Relaxed surfaces of Fe2O3 (R-3c)

Miller indices refer to the conventional cell with roughly a = 5.0 Å, c = 13.7 Å. A slab's termination, or an adsorbate's site, needn't be the most stable one. Unless it was free, the lattice is the bulk crystal's, which may come from another functional.

A (10-17) slab (24 Fe and 36 O atoms), relaxed in r2SCAN:
60
Lattice="5.0082 0 0 -2.5041 11.1109 0 0 0 25.7772" pbc="T T F"
O 3.602 1.152 7.155
O 0.847 2.467 7.601
Fe 0.035 4.026 7.936
Fe -0.067 0.705 8.334
Fe 2.572 2.166 8.276
O 3.278 3.989 8.262
O 1.866 9.939 8.571
O 0.878 5.354 8.836
O 1.726 0.435 9.128
O 3.282 6.702 9.387
Fe 2.471 8.339 9.48
Fe 0.18 9.994 9.523
O 4.052 1.715 9.765
Fe 2.469 4.805 9.939
O 0.71 8.1 10.098
Fe -0.063 6.304 10.207
O 1.701 3.007 10.275
O -1.492 9.325 10.708
O -0.826 4.529 10.91
Fe 2.474 1.283 11.041
Fe -0.027 2.797 11.092
O 0.804 10.563 11.247
O 1.528 5.743 11.492
O 0.779 0.949 11.889
Fe -0.002 8.67 12.041
O -0.777 6.937 12.128
Fe 2.532 10.302 12.059
O 3.462 2.178 12.417
O 1.751 8.456 12.791
Fe 0.027 5.187 12.881
Fe 2.477 6.664 12.897
O 0.753 3.395 12.986
O -0.958 9.674 13.36
O 3.282 4.914 13.65
Fe -0.028 1.55 13.718
Fe 2.507 3.182 13.736
O 1.725 10.902 13.888
O 0.976 6.108 14.285
O 1.7 1.289 14.531
Fe 2.531 9.055 14.685
Fe 0.03 10.568 14.736
O 3.33 7.322 14.867
O 3.996 2.526 15.069
O 0.803 8.844 15.503
Fe 2.567 5.548 15.571
O 1.794 3.751 15.679
Fe 0.035 7.046 15.838
O -1.548 10.137 16.012
Fe 2.324 1.857 16.254
Fe 0.033 3.513 16.297
O -0.778 5.149 16.39
O 3.282 0.305 16.649
O 1.626 6.498 16.941
O 0.638 1.913 17.206
Fe 0.067 0.035 17.443
O -0.774 7.862 17.515
Fe -0.068 9.685 17.501
Fe 2.469 7.825 17.841
O 1.657 9.384 18.176
O -1.098 10.699 18.622

A (11-26) slab (28 Fe and 42 O atoms), relaxed in r2SCAN:
70
Lattice="7.3809 0 0 -3.3982 7.9811 0 0 0 24.9382" pbc="T T F"
O 3.005 1.073 7.015
O 2.281 4.327 7.089
O 0.997 6.716 7.089
Fe 4.783 0.561 7.296
O 3.543 7.82 7.294
Fe 1.281 0.577 7.415
O 4.989 5.305 7.486
Fe 3.093 5.935 7.536
O 5.688 2.198 7.764
Fe -0.568 6.008 7.754
O 1.066 1.937 8.733
Fe 1.624 3.83 8.718
Fe 5.21 3.795 8.669
O -1.298 7.441 8.836
O -0.185 4.558 8.868
O 4.74 0.421 9.321
Fe 6.628 1.367 9.32
Fe 3.021 1.308 9.405
O 3.496 3.155 9.39
O 2.488 5.648 9.383
O 5.084 5.159 10.421
O 6.123 2.737 10.478
O 3.749 7.906 10.527
Fe -1.919 7.019 10.6
Fe 1.837 7.006 10.558
O 1.403 3.736 10.973
Fe -0.343 4.53 10.982
Fe 3.356 4.538 10.969
O 2.42 0.92 11.138
O 0.072 6.417 11.094
O 5.079 0.466 12.145
O 2.731 5.988 12.135
Fe 5.527 2.344 12.261
Fe 1.806 2.373 12.255
O 3.783 3.179 12.281
O -2.029 6.996 12.657
Fe -0.053 7.802 12.683
Fe 3.608 7.831 12.677
O 0.073 1.727 12.794
O -0.977 4.186 12.804
O 2.732 1.274 13.8
O 1.681 3.757 13.844
Fe -1.603 5.637 13.969
Fe 2.096 5.645 13.956
O 0.35 6.439 13.965
Fe 3.673 3.156 14.338
O 5.385 2.268 14.411
Fe -0.084 3.169 14.38
O 4.05 5.016 14.517
O 3.012 7.438 14.46
Fe 2.131 0.886 15.533
O -1.743 7.02 15.548
Fe 5.905 0.827 15.618
O 0.412 1.773 15.617
O -0.735 4.527 15.556
O 3.052 2.734 16.102
O 1.939 5.617 16.07
O 4.086 0.257 16.205
Fe 0.13 6.345 16.221
Fe 3.924 6.379 16.269
Fe 2.322 4.167 17.184
O 3.446 7.976 17.174
Fe -1.339 4.24 17.402
Fe 3.87 1.616 17.524
O 4.146 4.87 17.452
Fe 0.369 1.633 17.642
O 5.592 2.355 17.644
O 0.757 3.459 17.849
O -0.527 5.847 17.849
O 2.147 1.121 17.923

A (01-15) slab (20 Fe and 30 O atoms), relaxed in r2SCAN:
50
Lattice="5.0082 0 0 2.5041 8.5609 0 0 0 25.4909" pbc="T T F"
O 7.22 8.409 6.937
O 5.827 3.174 7.421
Fe 4.969 1.506 7.687
Fe 5.14 4.867 7.729
O 4.304 6.475 7.967
O 3.266 2.02 8.27
Fe 2.612 7.292 8.344
O 1.744 5.506 8.473
Fe 2.463 3.689 8.753
O 0.815 0.573 9.157
O 4.233 4.346 9.412
Fe 2.553 1.053 9.787
O 6.018 7.966 9.761
Fe 4.967 6.389 9.917
O 1.706 3.006 10.313
O 3.294 6.868 10.575
Fe 5.03 0.175 11.034
O 4.048 1.854 11.024
Fe 4.981 3.546 10.978
O 5.78 5.454 11.413
O 1.752 0.738 11.712
Fe 2.495 5.981 12.075
Fe 2.491 2.639 12.238
O 3.462 4.315 12.166
O 6.742 7.877 12.589
O 5.778 3.203 12.902
O 4.05 6.766 13.325
Fe 5.021 8.442 13.253
Fe 5.017 5.1 13.416
O 3.256 1.782 13.779
O 1.732 5.627 14.078
O 0.96 0.666 14.467
Fe 4.986 2.345 14.457
Fe 2.532 7.535 14.513
O 4.218 4.212 14.915
O 5.806 8.074 15.178
Fe 2.545 4.691 15.574
Fe 2.456 1.467 15.704
O 1.494 3.115 15.73
O 3.279 6.735 16.079
O 4.193 1.947 16.334
Fe 5.049 7.392 16.738
O 5.768 5.575 17.018
Fe 4.901 3.788 17.147
O 1.742 0.5 17.221
O 3.209 4.606 17.524
Fe 5.048 1.014 17.804
Fe 2.372 6.214 17.762
O 6.694 7.907 18.07
O 5.3 2.672 18.554

A (02-27) slab (32 Fe and 48 O atoms), relaxed in r2SCAN:
80
Lattice="5.0082 0 0 2.5041 13.6587 0 0 0 26.8543" pbc="T T F"
O 0.918 3.502 6.929
Fe 2.435 4.194 7.598
O 3.423 2.505 7.753
O 1.795 5.944 7.859
Fe 5.021 3.218 8.53
Fe 5.212 6.631 8.476
O 4.097 5.031 8.562
O 5.803 8.451 8.571
O 0.772 1.276 8.842
Fe 2.542 1.602 9.046
Fe 2.312 9.251 9.219
O 6.695 11.05 9.31
O 3.48 7.657 9.383
O 1.758 3.728 9.513
Fe 2.64 5.976 9.687
O 3.273 0.053 9.929
Fe 5.148 11.799 9.963
O 4.034 10.217 10.101
O 5.834 6.481 10.345
Fe 5.01 0.737 10.451
Fe 4.927 8.553 10.47
O 4.119 2.597 10.564
O 3.507 12.772 10.853
O 1.698 9.129 11.101
Fe 2.508 3.415 11.238
Fe 2.575 11.155 11.229
O 3.285 5.316 11.4
O 1.543 1.713 11.572
O 5.807 11.78 11.82
Fe 2.498 0.099 12.016
Fe 5.025 5.942 11.963
O 4.225 7.924 12.154
O 0.954 4.301 12.309
O 4.235 0.716 12.525
Fe 5.006 2.646 12.63
Fe 2.501 8.563 12.736
O 3.296 10.535 12.897
O 1.53 6.924 13.061
O 3.293 3.332 13.205
Fe 2.504 5.301 13.374
Fe 5.008 11.171 13.48
O 4.22 13.141 13.649
O 5.982 9.548 13.793
O 4.216 5.937 13.957
Fe 5.011 7.909 14.118
Fe 5.01 0.168 14.224
O 0.773 2.098 14.329
O 6.558 12.171 14.546
O 3.287 8.548 14.7
Fe 2.511 2.715 14.838
Fe 2.487 10.531 14.891
O 1.705 4.692 15.034
O 3.465 1.1 15.283
O 4.227 11.157 15.454
Fe 4.938 5.317 15.625
Fe 5.004 13.057 15.616
O 5.814 7.343 15.754
O 4.006 3.7 16.001
O 0.889 0.216 16.29
Fe 5.006 2.076 16.404
Fe 2.585 7.919 16.384
O 6.687 9.992 16.509
O 3.478 6.255 16.754
O 1.735 2.76 16.925
Fe 2.364 4.673 16.891
Fe 4.873 10.496 17.168
O 5.754 12.745 17.341
O 5.825 5.423 17.544
O 4.032 8.816 17.472
Fe 5.2 7.221 17.635
Fe 2.466 1.211 17.809
O 4.236 1.538 18.013
O 1.709 8.021 18.283
O 3.415 11.441 18.292
Fe 2.491 13.254 18.324
Fe 2.301 9.841 18.379
O 5.717 10.528 18.995
O 1.585 0.308 19.101
Fe 5.078 12.278 19.256
O 6.594 12.97 19.925
